Relaxed structures: amorphous Nb54Ta37Hf9 oxide

A learned potential made each cell by melting and quenching, and DFT then relaxed it at 0 K.

A cell of the glass, with its volume free (Hf3Nb15O71Ta11), relaxed in r2SCAN+rVV10:
100
Lattice="11.2411 0 0 0 11.2411 0 0 0 11.2411" pbc="T T T"
O 5.095 4.09 0.133
O 5.126 9.503 0.315
O 7.425 10.639 0.489
O 8.627 6.491 0.736
O 5.873 6.585 0.674
O 0.58 8.316 0.838
Ta 1.276 6.466 0.883
O 2.228 4.739 1.062
O 3.022 7.439 1.125
Nb 11.06 9.923 1.244
O 8.414 2.375 1.35
Nb 3.654 3.616 1.27
Nb 7.357 6.436 2.022
O 9.415 9.646 2.063
Nb 7.515 10.097 2.207
O 6.914 8.362 2.319
O 3.34 2.052 2.515
O 7.306 4.574 2.525
O 0.498 6.179 2.561
O 0.825 10.737 2.554
O 4.405 4.518 2.761
O 5.697 10.685 2.852
Ta 8.164 2.669 3.177
O 9.875 4.029 3.175
O 8.092 0.497 3.322
O 8.742 7.023 3.401
O 6.331 2.475 3.518
Hf 10.584 6.834 4.045
Hf 5.817 4.367 4.149
O 6.448 6.351 4.05
O 3.072 9.831 4.053
O 1.378 3.328 4.162
O 0.407 8.471 4.205
O 9.71 1.843 4.323
Nb 2.942 2.08 4.312
Ta 4.88 10.272 4.425
Nb 1.192 10.176 4.516
Nb 10.83 3.424 4.594
O 8.174 9.413 4.583
O 1.619 0.868 4.806
O 5.642 8.639 4.916
O 7.916 3.71 4.975
Nb 7.384 7.718 5.043
O 10.557 10.723 5.101
Ta 8.815 11.226 5.072
O 4.229 0.792 5.163
O 3.986 3.382 5.288
O 11.007 5.263 5.301
O 6.431 11.038 5.657
O 9.372 6.993 5.848
O 5.617 5.072 6.119
O 8.512 1.214 6.449
O 1.631 9.906 6.358
O 6.162 2.479 6.714
O 10.199 3.373 6.678
Ta 8.013 3.059 6.814
O 7.161 7.71 6.901
Ta 5.396 0.602 7.019
Ta 9.992 5.616 7.071
Nb 4.705 3.921 7.169
O 8.224 4.916 7.278
O 4.126 10.427 7.339
O 2.9 7.766 7.478
O 0.623 5.96 7.627
O 8.983 9.652 7.652
O 4.017 1.996 7.881
O 3.144 4.72 7.854
Nb 2.49 9.614 8.012
O 10.547 0.527 8.294
O 6.481 0.247 8.447
Ta 2.259 6.283 8.396
O 9.583 6.943 8.513
Nb 7.879 8.384 8.605
O 0.606 8.996 8.624
Hf 10.64 2.475 8.662
O 8.387 2.57 8.665
O 5.733 4.251 8.742
O 1.366 2.628 8.794
O 10.118 4.55 9.049
Nb 10.403 10.048 9.018
O 1.997 11.221 9.02
O 6.376 9.195 9.325
Ta 2.847 1.602 9.39
O 7.42 6.634 9.626
O 4.575 6.553 9.657
O 3.194 8.909 9.801
O 9.111 8.94 10.031
O 4.331 0.356 10.108
Nb 9.342 5.888 10.155
O 1.968 6.414 10.19
Ta 5.971 5.422 10.253
Nb 5.986 10.905 10.31
O 10.061 2.188 10.541
O 6.713 1.478 10.627
Ta 8.226 2.556 10.69
O 7.864 4.433 10.651
O 10.889 10.76 10.841
Nb 4.203 8.003 11.047
O 2.974 2.397 11.07
O 10.92 5.979 11.12

A cell of the glass, with its volume free (Hf2Nb16O69Ta10), relaxed in r2SCAN+rVV10:
97
Lattice="11.1951 0 0 0 11.1951 0 0 0 11.1951" pbc="T T T"
O 3.695 4.729 0.138
O 9.014 9.239 0.205
O 3.44 9.936 0.242
O 0.825 4.492 0.41
O 2.3 7.198 0.459
O 0.476 9.694 0.452
O 10.191 2.925 0.64
O 5.64 0.794 0.725
Ta 8.297 2.678 0.719
Nb 2.134 8.85 1.197
O 9.864 6.899 1.379
Nb 2.345 5.445 1.456
Nb 10.435 4.952 1.591
O 5.775 4.693 1.795
O 7.201 8.113 1.777
Nb 10.288 8.711 1.765
O 8.403 4.397 1.854
O 9.917 10.901 1.917
O 7.914 1.697 2.253
O 0.756 5.903 2.385
O 2.296 3.685 2.585
O 0.776 8.512 2.554
Nb 5.972 0.768 2.71
O 3.322 8.723 2.665
O 3.571 5.793 2.766
O 7.263 10.394 2.797
O 5.053 2.435 3.032
O 10.621 3.897 3.122
Ta 7.016 4.933 3.248
O 4.611 10.889 3.214
O 9.499 8.731 3.477
Nb 4.023 3.954 3.574
O 7.705 6.569 3.594
Hf 8.866 0.237 3.792
Nb 7.424 8.544 3.758
O 5.678 8.457 4.269
O 6.872 1.083 4.438
Hf 1.004 3.696 4.352
O 5.422 5.01 4.43
Ta 3.909 9.411 4.352
O 7.674 3.668 4.459
O 0.901 1.715 4.695
O 2.365 10.5 4.692
O 10.624 10.715 4.739
O 3.078 3.46 5.017
O 1.465 5.515 5.034
O 8.126 10.012 5.079
O 0.2 7.718 5.277
O 3.131 8.018 5.424
O 9.166 1.604 5.452
Nb 10.137 8.956 5.547
O 8.389 7.695 5.574
Nb 1.153 0.244 5.758
Ta 7.21 2.426 5.862
O 4.851 10.31 5.891
O 11.069 3.759 6.124
Nb 1.947 6.823 6.187
O 5.558 3.225 6.455
O 0.431 9.82 6.734
O 3.451 5.743 6.948
Ta 10.047 2.532 6.96
O 6.458 6.198 7.031
O 2.536 0.692 7.109
O 7.11 0.852 7.102
O 8.269 3.337 7.107
Ta 5.103 4.922 7.198
Nb 6.115 10.51 7.201
O 0.125 1.136 7.414
Nb 8.009 7.31 7.377
O 9.703 8.56 7.456
O 9.261 5.896 7.673
O 6.948 8.924 7.693
O 1.168 7.487 7.752
Nb 0.199 9.063 8.566
O 5.168 10.837 8.747
Ta 1.86 0.952 8.859
O 9.959 2.845 8.907
O 5.21 4.636 9.002
O 0.309 5.022 9.045
O 1.677 2.846 9.13
O 1.577 10.214 9.114
Ta 10.028 6.154 9.405
O 10.126 10.307 9.383
O 8.256 7.319 9.504
O 10.978 7.701 9.893
O 3.395 0.973 9.97
Ta 0.12 3.377 10.075
O 0.342 1.16 10.407
Ta 4.754 10.964 10.637
O 6.135 9.483 10.705
O 9.553 4.986 10.771
O 8.655 1.04 10.901
O 6.841 3.396 10.923
O 6.188 6.543 10.95
Nb 5.525 4.84 11.024
Nb 7.374 8.216 11.141
Nb 10.162 11.128 11.066

A cell of the glass, with its volume free (Hf3Nb15O71Ta11), relaxed in r2SCAN+rVV10:
100
Lattice="11.2937 0 0 0 11.2937 0 0 0 11.2937" pbc="T T T"
O 4.757 5.267 0.158
O 7.022 9.949 0.194
Ta 1.328 3.426 0.255
O 10.311 8.859 0.448
O 10.28 5.902 0.629
O 4.887 0.681 0.698
O 8.947 2.957 0.818
O 7.454 5.402 0.931
Ta 5.94 6.502 1.044
Nb 9.85 1.268 1.191
O 8.806 11.062 1.334
O 0.455 2.052 1.41
O 3.993 7.59 1.355
O 2.521 11.167 1.537
O 1.556 8.544 1.628
O 1.475 4.579 1.68
O 5.809 3.079 1.894
O 6.565 8.196 1.985
Ta 7.567 9.782 2.095
Nb 11.183 9.152 2.232
O 11.244 11.035 2.164
Nb 5.107 1.613 2.401
O 9.18 8.725 2.574
O 9.031 1.714 2.936
O 3.309 1.977 2.944
O 6.43 11.277 2.852
Hf 1.562 0.982 3.007
O 5.446 6.102 2.961
O 11.149 6.967 2.957
O 10.373 4.176 3.183
Nb 0.569 5.377 3.319
Nb 3.743 7.361 3.278
O 2.496 6.124 3.467
O 2.999 8.91 3.961
O 11.101 9.234 4.147
O 7.957 9.964 4.177
O 0.27 1.959 4.326
Ta 9.888 2.671 4.294
O 7.974 7.023 4.269
O 5.866 1.828 4.461
O 6.992 4.304 4.63
Ta 9.382 8.368 4.627
O 1.86 11.109 4.554
Ta 7.197 0.357 4.739
Nb 6.464 6.106 4.733
O 4.839 7.311 4.966
O 0.927 4.985 5.156
O 8.545 1.437 5.35
O 10.417 7.084 5.571
Nb 2.187 9.606 5.629
O 9.491 3.956 5.669
Nb 5.845 3.309 5.917
O 4.803 4.776 5.867
O 6.254 11.005 6.219
O 2.852 7.887 6.342
O 9.197 9.095 6.336
O 6.498 6.752 6.59
O 3.481 10.492 6.643
O 0.68 9.437 6.789
O 4.829 1.904 6.987
Nb 4.427 7.062 7.021
Hf 1.309 4.967 7.089
O 7.136 3.579 7.21
Nb 10.733 8.084 7.234
O 2.322 3.18 7.321
Nb 9.046 4.128 7.449
Ta 4.876 0.122 7.521
O 8.814 5.961 7.554
O 0.579 6.711 7.738
O 9.518 2.044 7.763
O 3.161 5.716 7.809
O 10.985 4.125 7.981
O 4.888 8.439 8.104
Hf 7.313 6.839 8.639
O 5.534 5.847 8.693
O 7.42 8.76 8.796
Nb 2.885 2.454 8.897
O 3.487 0.625 8.993
O 10.068 8.299 8.988
O 5.923 11.024 9.016
O 0.958 1.958 9.241
Nb 10.438 2.354 9.278
O 4.448 3.407 9.273
O 8.821 3.782 9.521
Ta 4.011 5.287 9.699
O 2.232 4.31 10.007
Ta 6.1 9.375 10.022
O 8.696 6.33 10.094
O 3.377 7.068 10.076
O 9.966 1.067 10.583
O 0.982 7.333 10.637
Nb 10.436 7.418 10.65
O 1.972 9.978 10.552
O 6.224 7.455 10.671
O 10.969 3.78 10.755
O 4.297 9.552 10.866
O 2.661 2.006 11.09
Nb 3.26 0.088 11.193
Ta 2.607 8.328 11.238
Ta 8.998 4.674 11.282

A cell of the glass, with its volume free (Hf3Nb16O71Ta10), relaxed in r2SCAN+rVV10:
100
Lattice="11.2995 0 0 0 11.2995 0 0 0 11.2995" pbc="T T T"
Nb 1.183 0.16 0.032
O 2.089 2.013 0.222
O 0.167 6.797 0.443
O 7.641 5.396 0.453
O 7.173 8.161 0.56
O 3.133 10.984 0.641
Ta 8.081 3.609 0.702
Nb 0.033 4.929 0.826
O 6.441 2.786 0.915
Nb 7.852 10.089 0.862
O 0.974 9.603 0.951
O 6.023 10.489 0.965
Ta 4.293 9.706 1.21
O 9.586 8.941 1.35
O 8.504 0.553 1.506
O 9.915 3.579 1.464
Nb 6.766 6.77 1.677
O 1.089 0.604 2.087
O 3.992 2.94 2.114
O 5.154 7.918 2.146
Ta 2.232 2.267 2.18
O 5.531 5.253 2.196
O 1.097 3.7 2.345
O 2.909 8.811 2.356
O 10.646 5.645 2.607
Nb 5.731 3.451 2.687
O 7.8 3.942 2.658
Nb 0.719 10.077 2.899
O 7.965 7.081 2.995
O 4.501 10.717 3.028
O 7.816 9.933 3.053
O 0.207 8.19 3.265
O 10.327 10.562 3.317
Nb 8.223 0.602 3.41
O 6.708 1.569 3.351
Hf 9.333 8.591 3.4
Hf 9.631 3.845 3.605
O 9.569 1.903 3.716
O 2.36 6.404 3.744
Nb 3.832 7.681 3.678
O 2.802 1.468 3.902
Nb 0.467 6.321 4.027
O 1.659 10.485 4.403
Nb 3.521 11.093 4.494
O 5.576 3.631 4.554
O 9.973 6.993 4.748
O 5.432 7.064 4.672
O 11.235 4.597 4.77
O 3.572 8.963 4.898
O 8.321 3.998 5.168
O 9.448 9.331 5.357
O 7.947 0.097 5.509
O 4.722 11.291 5.888
O 10.634 0.814 5.957
O 0.782 6.591 6.037
Nb 6.765 3.725 6.099
O 1.122 3.079 6.377
Nb 6.21 7.422 6.354
O 6.433 9.304 6.389
Ta 10.339 7.844 6.471
O 6.148 1.895 6.673
O 6.199 5.343 6.686
O 8.135 7.181 6.744
O 0.451 9.117 6.706
Ta 9.486 10.782 6.698
Ta 6.397 0.07 6.827
Nb 0.422 4.823 6.866
O 1.912 0.103 6.977
Ta 0.658 1.461 7.226
O 9.976 4.444 7.161
O 4.868 7.445 7.653
O 7.715 3.314 7.85
O 9.353 9.102 7.81
O 8.274 0.316 7.953
O 10.376 6.781 8.004
O 3.214 9.186 8.127
Nb 1.513 9.814 8.183
O 10.875 11.219 8.259
O 5.629 10.719 8.523
O 10.585 2.418 8.553
O 1.104 4.601 8.558
O 1.861 2.11 8.748
Ta 8.528 7.404 8.744
Ta 9.119 3.867 8.819
Nb 5.039 8.976 8.907
O 6.821 8.157 9.04
O 8.343 5.565 9.198
O 0.698 8.669 9.53
O 1.866 11.014 9.692
Hf 9.574 0.67 9.75
Nb 0.966 3.111 9.968
O 8.586 2.59 10.325
O 9.375 8.034 10.285
O 10.537 4.374 10.443
O 8.156 10.713 10.467
O 4.471 8.852 10.679
O 11.169 1.632 10.79
O 10.693 10.613 10.814
Ta 10.962 8.554 11.145
O 1.615 4.458 11.243

A cell of the glass, with its volume free (Hf2Nb15O69Ta11), relaxed in r2SCAN+rVV10:
97
Lattice="11.1709 0 0 0 11.1709 0 0 0 11.1709" pbc="T T T"
O 9.963 4.884 0.032
O 0.974 3.187 0.122
O 2.575 9.808 0.126
O 7.016 0.976 0.34
O 7.252 6.263 0.324
O 6.32 3.79 0.358
O 0.07 10.664 0.353
Ta 5.201 2.343 0.628
O 3.528 3.21 0.568
Nb 8.133 4.652 0.574
Nb 0.724 1.389 0.704
O 9.807 1.647 0.839
O 4.666 0.327 0.889
Ta 6.263 10.371 0.927
Nb 5.813 7.314 1.154
O 7.202 8.673 1.217
O 2.255 1.008 1.596
O 4.799 9.048 1.669
O 10.727 8.04 1.898
O 8.199 3.445 2.034
Nb 11.019 9.934 2.067
Hf 3.249 10.42 2.055
O 9.084 5.726 2.434
O 5.312 2.282 2.511
O 0.036 0.858 2.62
O 5.629 6.119 2.62
O 9.318 10.226 2.8
O 6.75 10.678 2.842
O 1.528 9.715 2.854
O 10.783 3.506 3.314
Nb 10.295 6.927 3.378
O 4.049 0.069 3.696
Ta 8.922 4.095 3.664
Nb 7.86 9.672 3.99
O 0.846 6.561 4.084
Ta 4.764 1.698 4.256
Ta 11.077 1.873 4.261
Ta 5.306 5.253 4.314
O 9.383 8.198 4.281
O 7.077 4.286 4.391
O 1.849 1.915 4.499
O 4.402 3.651 4.475
O 3.591 6.216 4.453
O 6.702 8.225 4.568
O 9.028 2.389 4.678
O 9.655 5.507 4.889
O 10.891 0.006 5.032
O 6.424 1.553 5.006
Ta 2.064 6.077 5.544
O 7.96 10.487 5.604
O 2.211 4.276 5.936
O 5.682 6.045 5.986
O 3.921 1.569 6.118
O 0.091 2.548 6.171
Nb 7.59 2.717 6.176
O 1.044 8.665 6.241
Ta 1.945 2.385 6.384
Nb 6.379 7.767 6.445
O 0.322 6.116 6.629
O 5.145 9.261 6.553
Nb 0.382 10.366 6.554
O 8.332 4.305 6.68
O 8.154 7.072 6.668
Ta 9.563 5.859 6.887
O 1.563 0.531 7.123
O 8.427 1.479 7.24
O 2.706 6.819 7.2
O 6.028 2.905 7.314
O 9.911 10.136 7.403
Ta 8.148 10.738 7.682
O 6.171 0.232 7.945
Ta 4.784 1.628 7.933
O 7.224 9.088 7.911
O 3 2.563 8.085
Nb 0.809 7.577 8.064
O 10.188 7.288 8.275
O 5.415 7.419 8.264
O 9.886 4.74 8.412
Nb 5.218 9.546 8.487
O 3.848 11.084 8.581
O 0.926 9.515 8.677
O 1.185 4.021 8.992
O 3.506 8.818 9.089
Hf 3.715 6.739 9.166
O 3.651 4.765 9.524
O 1.667 6.92 9.545
O 8.543 11.088 9.513
O 10.434 1.926 9.551
Nb 2.299 10.427 9.644
O 4.71 2.153 9.796
Nb 10.661 3.789 9.78
Nb 2.717 3.251 9.966
O 1.916 1.093 10.145
O 8.337 3.299 10.198
O 5.958 9.773 10.261
Nb 8.724 1.495 10.584
O 4.593 6.967 11.016

A cell of the glass, with its volume free (Hf3Nb16O71Ta10), relaxed in r2SCAN+rVV10:
100
Lattice="11.303 0 0 0 11.303 0 0 0 11.303" pbc="T T T"
O 5.199 8.33 0.06
O 10.957 2.78 0.274
O 2.216 4.318 0.446
Ta 9.376 8.107 0.501
Nb 1.401 2.424 0.717
O 11.199 8.324 0.672
Nb 0.72 10.134 0.735
O 5.848 10.721 0.916
O 7.895 3.912 1.076
O 0.861 0.612 1.228
O 9.499 6.269 1.246
Nb 9.214 2.63 1.289
Ta 7.427 5.732 1.584
O 7.653 7.819 1.65
O 4.494 2.984 1.708
Hf 3.899 4.905 1.656
O 9.289 9.707 1.845
O 5.702 5.62 2.137
O 3.566 0.453 2.385
O 1.897 2.571 2.505
O 10.294 3.941 2.456
O 2.932 6.365 2.595
O 8.625 1.607 2.678
O 0.935 9.573 2.67
Nb 5.204 10.942 2.65
Ta 10.14 5.627 3.217
Nb 8.155 9.029 3.157
Ta 3.686 2.256 3.276
O 10.008 7.755 3.349
O 8.156 5.548 3.376
O 7.161 10.666 3.512
O 5.543 1.302 3.639
O 3.501 4.193 3.74
O 0.615 6.34 3.718
O 4.505 9.509 3.69
O 6.641 7.919 3.978
Ta 0.433 8.422 4.013
Ta 2.504 5.794 4.339
Hf 7.564 1.389 4.434
O 6.88 3.346 4.612
O 2.232 7.885 4.718
O 3.006 1.673 4.996
O 9.906 5.091 5.025
O 8.608 8.843 5.001
O 9.163 2.556 5.055
O 2.21 10.502 5.268
Nb 3.615 9.337 5.386
O 11.028 9.393 5.425
Nb 8.143 4.4 5.484
O 1.458 4.625 5.53
O 3.792 6.032 5.699
Nb 7.003 7.902 5.789
O 9.045 0.218 5.87
O 7.426 6.123 6.121
O 5.168 8.068 6.21
O 0.162 1.059 6.29
Nb 1.939 0.834 6.365
O 6.767 1.095 6.404
O 4.656 10.621 6.377
Nb 9.396 9.788 6.622
Nb 9.614 2.024 6.884
O 7.384 9.544 6.933
O 8.358 3.582 7.142
O 2.994 8.56 7.156
O 2.35 2.598 7.313
O 9.758 7.891 7.258
O 10.958 3.179 7.424
Ta 1.111 4.336 7.35
Nb 3.987 6.849 7.419
Nb 5.882 0.111 7.636
O 11.284 5.787 7.768
O 2.637 5.55 7.96
O 2.319 11.27 8.034
O 4.757 1.442 8.341
O 5.458 6.122 8.291
O 9.715 10.251 8.371
O 9.196 1.34 8.563
Ta 10.861 7.397 8.68
O 0.821 8.739 8.718
Hf 2.689 9.499 9.026
Ta 3.246 2.426 9.058
O 4.695 10.179 9.244
O 7.055 11.191 9.226
O 1.571 3.801 9.299
O 3.547 7.49 9.328
O 6.566 8.256 9.306
O 4.115 3.906 9.536
O 9.523 7.469 10.019
Ta 9.011 11.25 9.954
Nb 2.477 5.43 10.069
O 1.003 6.442 10.1
Nb 5.566 6.857 10.128
Nb 6.12 9.724 10.481
O 2.564 1.678 10.662
O 10.638 10.663 10.781
O 8.143 9.649 10.853
O 6.989 6.042 10.983
O 2.185 9.859 10.976
O 8.742 1.338 11.235
O 4.111 5.885 11.169
